Relaxed structures: C2/m CuAl(001) on F-43m AlSb(100)

3 cells of CuAl(001) on 4 of AlSb(100), with [130] along [01-1]; the film is strained by +3.3% and +1.2% in the plane and −1.7% along its normal. The learned potential PET-MAD placed the film on the substrate, for up to three pairs of terminations. DFT then relaxed up to 6 Å on each side of the interface, with the rest of the substrate held and the rest of the film rigid, and the same atoms of each slab alone.

The interface (77 Al, 45 Cu and 32 Sb atoms), relaxed in r2SCAN+rVV10:
154
Lattice="0 8.7189 0 -8.7189 0 0 0 0 53.76" pbc="T T F"
Sb -6.259 0.012 7.434
Sb -2.444 0.012 7.428
Sb -6.804 4.372 7.428
Sb -1.899 4.371 7.434
Al -8.712 0.039 8.166
Al -4.352 4.399 8.166
Al -6.523 2.194 9.014
Al -2.176 2.189 9.014
Al -6.535 6.549 9.014
Al -2.163 6.553 9.014
Sb -8.709 2.143 10.606
Sb -4.35 2.217 10.612
Sb -4.349 6.503 10.606
Sb -8.709 6.577 10.612
Al -4.359 0 12.144
Al 0 0 12.144
Al -4.359 4.359 12.144
Al 0 4.359 12.144
Sb -6.539 0 13.685
Sb -2.18 0 13.685
Sb -6.539 4.359 13.685
Sb -2.18 4.359 13.685
Al -6.539 2.18 15.227
Al -2.18 2.18 15.227
Al -6.539 6.539 15.227
Al -2.18 6.539 15.227
Sb -4.359 2.18 16.768
Sb 0 2.18 16.768
Sb -4.359 6.539 16.768
Sb 0 6.539 16.768
Al -4.359 0 18.309
Al 0 0 18.309
Al -4.359 4.359 18.309
Al 0 4.359 18.309
Sb -6.539 0 19.851
Sb -2.18 0 19.851
Sb -6.539 4.359 19.851
Sb -2.18 4.359 19.851
Al -6.539 2.18 21.392
Al -2.18 2.18 21.392
Al -6.539 6.539 21.392
Al -2.18 6.539 21.392
Sb -4.359 2.18 22.933
Sb 0 2.18 22.933
Sb -4.359 6.539 22.933
Sb 0 6.539 22.933
Al -4.359 0 24.474
Al 0 0 24.474
Al -4.359 4.359 24.474
Al 0 4.359 24.474
Sb -6.518 0.046 25.985
Sb -6.546 4.322 25.979
Sb -2.171 4.346 26.045
Sb -2.209 8.71 26.042
Al -6.631 6.544 27.417
Al -6.429 2.187 27.587
Al -2.107 2.161 27.614
Al -2.274 6.524 27.607
Sb -4.552 6.114 28.971
Sb -0.031 7.009 28.953
Sb -8.589 2.199 29.143
Sb -4.249 2.26 29.321
Al -0.405 4.615 30.135
Al -4.522 8.461 30.214
Cu -8.483 0.469 31.043
Cu -2.447 0.874 31.345
Cu -2.507 3.563 31.319
Cu -5.147 3.801 31.262
Cu -5.421 6.429 31.401
Cu -8.108 6.591 31.396
Al -6.728 2.22 32.377
Al -6.647 8.212 32.454
Al -0.888 2.221 32.584
Al -0.969 5.167 32.61
Al -3.758 5.167 32.676
Al -3.761 8.056 32.656
Al -6.823 5.002 32.794
Al -0.939 8.002 32.859
Al -3.88 2.267 32.962
Cu -8.316 3.55 34.149
Cu -5.397 0.692 34.166
Cu -8.025 0.956 34.177
Cu -2.463 6.509 34.207
Cu -5.16 6.73 34.172
Cu -2.217 3.845 34.276
Al -6.335 2.648 35.44
Cu -6.729 5.152 35.43
Al -7.112 7.673 35.432
Al -1.305 1.843 35.492
Cu -3.821 2.257 35.518
Al -4.221 4.76 35.497
Al -0.49 5.557 35.48
Cu -0.889 8.069 35.468
Al -3.414 8.486 35.476
Cu -5.424 0.652 36.758
Cu -8.066 0.896 36.827
Cu -8.33 3.558 36.758
Cu -2.253 3.802 36.827
Cu -2.518 6.464 36.758
Cu -5.16 6.709 36.827
Al -3.786 2.302 38.041
Al -6.692 5.208 38.041
Al -0.879 8.114 38.041
Al -6.7 2.276 38.255
Al -0.887 5.182 38.255
Al -3.793 8.088 38.255
Al -0.893 2.25 38.468
Al -3.799 5.156 38.468
Al -6.705 8.062 38.468
Cu -2.424 0.749 39.681
Cu -5.067 0.994 39.749
Cu -5.331 3.655 39.681
Cu -7.973 3.9 39.749
Cu -8.237 6.561 39.681
Cu -2.16 6.806 39.749
Al -7.082 1.891 41.05
Cu -0.858 2.302 41.013
Al -3.357 2.712 40.978
Al -1.27 4.797 41.05
Cu -3.764 5.209 41.013
Al -6.263 5.618 40.978
Al -4.176 7.704 41.05
Cu -6.67 8.115 41.013
Al -0.45 8.524 40.978
Cu -2.466 0.695 42.278
Cu -5.099 0.971 42.324
Cu -5.372 3.601 42.278
Cu -8.005 3.877 42.324
Cu -8.278 6.508 42.278
Cu -2.193 6.783 42.324
Al -0.834 2.327 43.495
Al -3.741 5.233 43.495
Al -6.647 8.14 43.495
Al -3.711 2.354 43.744
Al -6.617 5.26 43.744
Al -0.805 8.166 43.744
Al -6.654 2.32 43.977
Al -0.841 5.227 43.977
Al -3.747 8.133 43.977
Cu -8.194 0.776 45.274
Cu -2.043 1.115 45.33
Cu -2.381 3.683 45.274
Cu -4.95 4.022 45.33
Cu -5.288 6.589 45.274
Cu -7.856 6.928 45.33
Al -0.271 2.886 46.242
Al -3.177 5.793 46.242
Al -6.083 8.699 46.242
Al -4.117 1.947 46.439
Cu -6.561 2.41 46.42
Al -7.023 4.854 46.439
Cu -0.749 5.316 46.42
Al -1.211 7.76 46.439
Cu -3.655 8.223 46.42

The strained slab of C2/m CuAl(001) alone (45 Al and 45 Cu atoms), relaxed in r2SCAN+rVV10:
90
Lattice="0 8.7189 0 -8.7189 0 0 0 0 28" pbc="T T F"
Cu -8.426 0.574 6.5
Cu -2.614 3.48 6.5
Cu -5.52 6.387 6.5
Cu -2.264 0.924 6.553
Cu -5.17 3.83 6.553
Cu -8.077 6.736 6.553
Al -6.754 2.247 7.486
Al -0.738 2.45 7.521
Al -0.941 5.153 7.486
Al -3.644 5.356 7.521
Al -3.848 8.059 7.486
Al -6.551 8.262 7.521
Al -3.978 2.116 7.894
Al -6.884 5.022 7.894
Al -1.072 7.929 7.894
Cu -8.047 0.953 9.242
Cu -2.234 3.859 9.242
Cu -5.141 6.766 9.242
Cu -5.416 0.679 9.266
Cu -8.323 3.585 9.266
Cu -2.51 6.492 9.266
Al -1.318 1.868 10.478
Cu -3.818 2.277 10.497
Al -6.323 2.681 10.455
Al -4.224 4.774 10.478
Cu -6.724 5.183 10.497
Al -0.51 5.587 10.455
Al -7.131 7.68 10.478
Cu -0.911 8.09 10.497
Al -3.416 8.494 10.455
Cu -5.431 0.674 11.781
Cu -8.337 3.58 11.781
Cu -2.525 6.487 11.781
Cu -8.073 0.918 11.85
Cu -2.26 3.825 11.85
Cu -5.167 6.731 11.85
Al -3.793 2.324 13.064
Al -6.699 5.23 13.064
Al -0.886 8.137 13.064
Al -6.707 2.298 13.279
Al -0.894 5.204 13.279
Al -3.8 8.111 13.279
Al -0.9 2.272 13.491
Al -3.806 5.178 13.491
Al -6.712 8.085 13.491
Cu -2.431 0.771 14.704
Cu -5.338 3.677 14.704
Cu -8.244 6.583 14.704
Cu -5.074 1.016 14.773
Cu -7.98 3.922 14.773
Cu -2.167 6.829 14.773
Cu -0.865 2.325 16.036
Al -3.364 2.734 16.001
Cu -3.771 5.231 16.036
Al -6.27 5.64 16.001
Cu -6.677 8.137 16.036
Al -0.457 8.547 16.001
Al -7.089 1.913 16.073
Al -1.277 4.82 16.073
Al -4.183 7.726 16.073
Cu -2.473 0.718 17.302
Cu -5.106 0.993 17.348
Cu -5.379 3.624 17.302
Cu -8.012 3.899 17.348
Cu -8.285 6.53 17.302
Cu -2.2 6.806 17.348
Al -0.841 2.349 18.518
Al -3.748 5.256 18.518
Al -6.654 8.162 18.518
Al -3.718 2.376 18.768
Al -6.625 5.282 18.768
Al -0.812 8.189 18.768
Al -6.66 2.343 19.001
Al -0.848 5.249 19.001
Al -3.754 8.155 19.001
Cu -8.201 0.799 20.297
Cu -2.388 3.705 20.297
Cu -5.295 6.612 20.297
Cu -2.05 1.138 20.353
Cu -4.957 4.044 20.353
Cu -7.863 6.95 20.353
Al -6.09 0.003 21.265
Al -0.278 2.909 21.265
Al -3.184 5.815 21.265
Cu -6.568 2.432 21.443
Cu -0.755 5.339 21.443
Cu -3.662 8.245 21.443
Al -4.124 1.97 21.462
Al -7.03 4.876 21.462
Al -1.218 7.782 21.462

The interface (77 Al, 45 Cu and 32 Sb atoms), relaxed in r2SCAN+rVV10:
154
Lattice="0 8.7189 0 -8.7189 0 0 0 0 51.84" pbc="T T F"
Sb -6.259 0.012 6.53
Sb -2.444 0.012 6.524
Sb -6.804 4.372 6.524
Sb -1.899 4.371 6.53
Al -8.712 0.039 7.263
Al -4.352 4.399 7.263
Al -6.523 2.194 8.11
Al -2.176 2.189 8.111
Al -6.535 6.549 8.111
Al -2.163 6.553 8.11
Sb -8.709 2.143 9.702
Sb -4.35 2.217 9.708
Sb -4.349 6.503 9.702
Sb -8.709 6.577 9.708
Al -4.359 0 11.24
Al 0 0 11.24
Al -4.359 4.359 11.24
Al 0 4.359 11.24
Sb -6.539 0 12.781
Sb -2.18 0 12.781
Sb -6.539 4.359 12.781
Sb -2.18 4.359 12.781
Al -6.539 2.18 14.323
Al -2.18 2.18 14.323
Al -6.539 6.539 14.323
Al -2.18 6.539 14.323
Sb -4.359 2.18 15.864
Sb 0 2.18 15.864
Sb -4.359 6.539 15.864
Sb 0 6.539 15.864
Al -4.359 0 17.405
Al 0 0 17.405
Al -4.359 4.359 17.405
Al 0 4.359 17.405
Sb -6.539 0 18.947
Sb -2.18 0 18.947
Sb -6.539 4.359 18.947
Sb -2.18 4.359 18.947
Al -6.539 2.18 20.488
Al -2.18 2.18 20.488
Al -6.539 6.539 20.488
Al -2.18 6.539 20.488
Sb -4.359 2.18 22.029
Sb 0 2.18 22.029
Sb -4.359 6.539 22.029
Sb 0 6.539 22.029
Al -4.359 0 23.571
Al 0 0 23.571
Al -4.359 4.359 23.571
Al 0 4.359 23.571
Sb -2.207 0.01 25.126
Sb -6.511 0.08 25.092
Sb -6.548 4.35 25.079
Sb -2.167 4.365 25.135
Al -6.611 6.579 26.523
Al -6.419 2.227 26.705
Al -2.067 2.182 26.692
Al -2.276 6.551 26.688
Sb -4.535 6.045 28.054
Sb -0.035 6.98 28.074
Sb -8.584 2.171 28.238
Sb -4.195 2.189 28.408
Al -0.32 4.57 29.344
Al -4.317 8.355 29.357
Cu -8.584 0.378 30.103
Cu -5.112 3.859 30.308
Cu -2.347 0.882 30.435
Cu -2.647 3.43 30.38
Cu -5.554 6.335 30.41
Cu -8.068 6.667 30.481
Al -0.623 2.5 31.433
Al -6.434 8.406 31.419
Al -7.207 4.631 31.54
Al -1.463 7.542 31.518
Al -4.389 1.746 31.595
Cu -6.856 2.147 31.554
Cu -1.064 5.027 31.608
Al -3.506 5.48 31.563
Cu -3.909 7.966 31.693
Cu -8.463 0.52 32.712
Cu -2.384 0.828 32.935
Cu -2.63 3.454 32.899
Cu -5.27 3.73 32.865
Cu -5.525 6.398 32.888
Cu -8.206 6.596 32.925
Al -6.821 2.203 34.099
Al -1.015 5.093 34.133
Al -3.883 8.024 34.173
Al -0.977 2.181 34.328
Al -6.813 8.042 34.295
Al -3.922 5.083 34.365
Al -6.854 5.073 34.533
Al -0.995 7.992 34.54
Al -3.917 2.173 34.593
Cu -5.453 0.661 35.788
Cu -8.359 3.568 35.788
Cu -2.547 6.474 35.788
Cu -8.095 0.906 35.857
Cu -2.283 3.813 35.857
Cu -5.189 6.719 35.857
Cu -3.886 2.215 37.12
Al -6.385 2.624 37.085
Cu -6.793 5.121 37.12
Al -0.573 5.531 37.085
Cu -0.98 8.028 37.12
Al -3.479 8.437 37.085
Al -1.392 1.804 37.157
Al -4.298 4.71 37.157
Al -7.205 7.616 37.157
Cu -5.491 0.619 38.382
Cu -8.398 3.526 38.382
Cu -2.585 6.432 38.382
Cu -8.133 0.864 38.452
Cu -2.321 3.77 38.452
Cu -5.227 6.676 38.452
Al -3.853 2.269 39.665
Al -6.76 5.176 39.665
Al -0.947 8.082 39.665
Al -6.767 2.243 39.88
Al -0.955 5.149 39.88
Al -3.861 8.056 39.88
Al -0.96 2.217 40.093
Al -3.866 5.124 40.093
Al -6.773 8.03 40.093
Cu -2.495 0.708 41.307
Cu -5.129 0.976 41.33
Cu -5.402 3.615 41.307
Cu -8.036 3.882 41.33
Cu -8.308 6.521 41.307
Cu -2.223 6.789 41.33
Al -7.135 1.877 42.635
Cu -0.91 2.293 42.589
Al -3.409 2.698 42.581
Al -1.322 4.783 42.635
Cu -3.816 5.199 42.589
Al -6.315 5.604 42.581
Al -4.229 7.689 42.635
Cu -6.723 8.106 42.589
Al -0.503 8.511 42.581
Cu -2.501 0.697 43.914
Cu -5.407 3.603 43.914
Cu -8.313 6.509 43.914
Cu -5.138 0.968 43.953
Cu -8.044 3.874 43.953
Cu -2.232 6.78 43.953
Al -0.913 2.281 45.138
Al -3.82 5.187 45.138
Al -6.726 8.094 45.138
Al -6.839 2.171 45.434
Al -3.694 2.409 45.412
Al -1.026 5.078 45.434
Al -6.6 5.315 45.412
Al -3.932 7.984 45.434
Al -0.788 8.222 45.412

The strained slab of C2/m CuAl(001) alone (45 Al and 45 Cu atoms), relaxed in r2SCAN+rVV10:
90
Lattice="0 8.7189 0 -8.7189 0 0 0 0 28" pbc="T T F"
Cu -8.534 0.481 6.472
Cu -2.218 0.985 6.492
Cu -2.722 3.387 6.472
Cu -5.124 3.891 6.492
Cu -5.628 6.293 6.472
Cu -8.031 6.797 6.492
Al -0.569 2.634 7.433
Al -3.475 5.54 7.433
Al -6.381 8.446 7.433
Al -4.352 1.757 7.476
Al -7.259 4.663 7.476
Al -1.446 7.569 7.476
Cu -6.831 2.184 7.622
Cu -1.019 5.09 7.622
Cu -3.925 7.996 7.622
Cu -8.4 0.616 8.934
Cu -2.587 3.522 8.934
Cu -5.493 6.428 8.934
Cu -2.369 0.835 8.958
Cu -5.276 3.741 8.958
Cu -8.182 6.647 8.958
Al -6.782 2.239 10.154
Al -0.97 5.145 10.154
Al -3.876 8.051 10.154
Al -0.963 2.239 10.331
Al -3.869 5.146 10.331
Al -6.775 8.052 10.331
Al -3.914 2.196 10.555
Al -6.821 5.103 10.555
Al -1.008 8.009 10.555
Cu -5.427 0.696 11.806
Cu -8.333 3.602 11.806
Cu -2.521 6.508 11.806
Cu -8.069 0.941 11.874
Cu -2.257 3.847 11.874
Cu -5.163 6.753 11.874
Cu -3.86 2.249 13.138
Al -6.359 2.659 13.103
Cu -6.766 5.156 13.138
Al -0.547 5.565 13.103
Cu -0.954 8.062 13.138
Al -3.453 8.471 13.103
Al -1.366 1.838 13.175
Al -4.272 4.744 13.175
Al -7.179 7.65 13.175
Cu -5.465 0.654 14.4
Cu -8.372 3.56 14.4
Cu -2.559 6.466 14.4
Cu -8.107 0.898 14.469
Cu -2.295 3.804 14.469
Cu -5.201 6.71 14.469
Al -3.827 2.304 15.683
Al -6.734 5.21 15.683
Al -0.921 8.116 15.683
Al -6.741 2.277 15.898
Al -0.928 5.184 15.898
Al -3.835 8.09 15.898
Al -0.934 2.252 16.11
Al -3.84 5.158 16.11
Al -6.747 8.064 16.11
Cu -2.469 0.743 17.325
Cu -5.103 1.01 17.347
Cu -5.376 3.649 17.325
Cu -8.01 3.917 17.347
Cu -8.282 6.555 17.325
Cu -2.197 6.823 17.347
Cu -0.884 2.328 18.607
Al -3.383 2.732 18.599
Cu -3.79 5.234 18.607
Al -6.289 5.639 18.599
Cu -6.697 8.14 18.607
Al -0.477 8.545 18.599
Al -7.109 1.911 18.652
Al -1.296 4.817 18.652
Al -4.203 7.723 18.652
Cu -2.475 0.731 19.931
Cu -5.381 3.637 19.931
Cu -8.287 6.543 19.931
Cu -5.112 1.002 19.97
Cu -8.018 3.908 19.97
Cu -2.205 6.814 19.97
Al -0.887 2.315 21.156
Al -3.794 5.221 21.156
Al -6.7 8.128 21.156
Al -3.668 2.443 21.43
Al -6.574 5.35 21.43
Al -0.762 8.256 21.43
Al -6.813 2.206 21.452
Al -1 5.112 21.452
Al -3.906 8.018 21.452

The interface (77 Al, 45 Cu and 32 Sb atoms), relaxed in r2SCAN+rVV10:
154
Lattice="0 8.7189 0 -8.7189 0 0 0 0 53.76" pbc="T T F"
Sb -2.275 0.003 6.676
Sb -6.635 4.363 6.676
Al -2.163 1.557 8.684
Al -6.527 2.814 8.69
Al -6.522 5.917 8.684
Al -2.167 7.173 8.69
Sb -8.706 2.181 10.086
Sb -4.342 2.196 10.079
Sb -4.346 6.54 10.086
Sb -8.702 6.556 10.079
Al -8.699 0.006 11.642
Al -4.381 0.01 11.63
Al -4.339 4.366 11.642
Al -0.022 4.369 11.63
Sb -6.539 0 13.17
Sb -2.18 0 13.17
Sb -6.539 4.359 13.17
Sb -2.18 4.359 13.17
Al -6.539 2.18 14.712
Al -2.18 2.18 14.712
Al -6.539 6.539 14.712
Al -2.18 6.539 14.712
Sb -4.359 2.18 16.253
Sb 0 2.18 16.253
Sb -4.359 6.539 16.253
Sb 0 6.539 16.253
Al -4.359 0 17.794
Al 0 0 17.794
Al -4.359 4.359 17.794
Al 0 4.359 17.794
Sb -6.539 0 19.335
Sb -2.18 0 19.335
Sb -6.539 4.359 19.335
Sb -2.18 4.359 19.335
Al -6.539 2.18 20.877
Al -2.18 2.18 20.877
Al -6.539 6.539 20.877
Al -2.18 6.539 20.877
Sb -4.359 2.18 22.418
Sb 0 2.18 22.418
Sb -4.359 6.539 22.418
Sb 0 6.539 22.418
Al -4.359 0 23.959
Al 0 0 23.959
Al -4.359 4.359 23.959
Al 0 4.359 23.959
Sb -6.539 0 25.501
Sb -2.18 0 25.501
Sb -6.539 4.359 25.501
Sb -2.18 4.359 25.501
Al -6.551 2.143 27.016
Al -2.169 2.217 27.02
Al -2.177 6.497 27.054
Al -6.525 6.573 27.061
Sb -4.361 2.142 28.499
Sb -8.717 2.251 28.562
Sb 0 6.559 28.614
Sb -4.346 6.478 28.673
Al -3.462 0.046 30.036
Al -5.233 4.201 30.083
Al -0.131 0.089 30.158
Al -8.438 4.386 30.252
Sb -2.471 4.461 30.847
Sb -6.207 8.331 30.817
Cu -1.748 0.417 31.878
Cu -6.91 3.743 31.985
Cu -7.277 6.285 31.993
Cu -1.299 6.544 32.029
Cu -4.282 0.821 32.217
Cu -4.42 3.501 32.283
Al -8.605 2.175 32.992
Al -8.591 8.053 33.232
Al -2.634 2.268 33.25
Al -5.708 5.144 33.521
Al -2.758 5.191 33.451
Al -5.684 8.005 33.459
Al -8.589 5.02 33.614
Al -5.829 2.13 33.677
Al -2.867 7.992 33.709
Cu -7.332 0.602 34.925
Cu -1.165 0.917 34.897
Cu -1.409 3.55 34.912
Cu -4.086 3.779 34.969
Cu -4.339 6.466 34.976
Cu -7.042 6.704 35.004
Al -3.158 1.825 36.225
Cu -5.688 2.221 36.238
Al -8.193 2.608 36.193
Cu -8.576 5.12 36.249
Al -0.289 7.631 36.246
Al -6.08 4.714 36.299
Al -2.349 5.538 36.261
Cu -2.774 8.051 36.263
Al -5.287 8.462 36.258
Cu -7.287 0.63 37.524
Cu -1.474 3.536 37.524
Cu -4.38 6.442 37.524
Cu -1.209 0.874 37.593
Cu -4.116 3.78 37.593
Cu -7.022 6.687 37.593
Al -5.648 2.28 38.807
Al -8.555 5.186 38.807
Al -2.742 8.092 38.807
Al -8.562 2.254 39.022
Al -2.75 5.16 39.022
Al -5.656 8.066 39.022
Al -2.755 2.228 39.234
Al -5.662 5.134 39.234
Al -8.568 8.04 39.234
Cu -4.287 0.727 40.447
Cu -7.193 3.633 40.447
Cu -1.381 6.539 40.447
Cu -6.929 0.972 40.516
Cu -1.116 3.878 40.516
Cu -4.023 6.784 40.516
Al -5.219 2.69 41.744
Al -8.125 5.596 41.744
Al -2.313 8.502 41.744
Al -0.226 1.869 41.816
Cu -2.72 2.28 41.779
Al -3.132 4.775 41.816
Cu -5.626 5.187 41.779
Al -6.038 7.681 41.816
Cu -8.533 8.093 41.779
Cu -4.328 0.673 43.044
Cu -7.234 3.579 43.044
Cu -1.422 6.486 43.044
Cu -6.961 0.949 43.09
Cu -1.149 3.855 43.09
Cu -4.055 6.761 43.09
Al -2.697 2.305 44.261
Al -5.603 5.211 44.261
Al -8.509 8.118 44.261
Al -5.574 2.332 44.511
Al -8.48 5.238 44.511
Al -2.667 8.144 44.511
Al -8.516 2.298 44.744
Al -2.703 5.205 44.744
Al -5.61 8.111 44.744
Cu -1.337 0.754 46.04
Cu -4.244 3.661 46.04
Cu -7.15 6.567 46.04
Cu -3.906 1.093 46.096
Cu -6.812 4 46.096
Cu -1 6.906 46.096
Al -2.133 2.864 47.008
Al -5.04 5.771 47.008
Al -7.946 8.677 47.008
Al -5.979 1.925 47.205
Cu -8.424 2.388 47.186
Al -0.167 4.832 47.205
Cu -2.611 5.294 47.186
Al -3.073 7.738 47.205
Cu -5.517 8.201 47.186
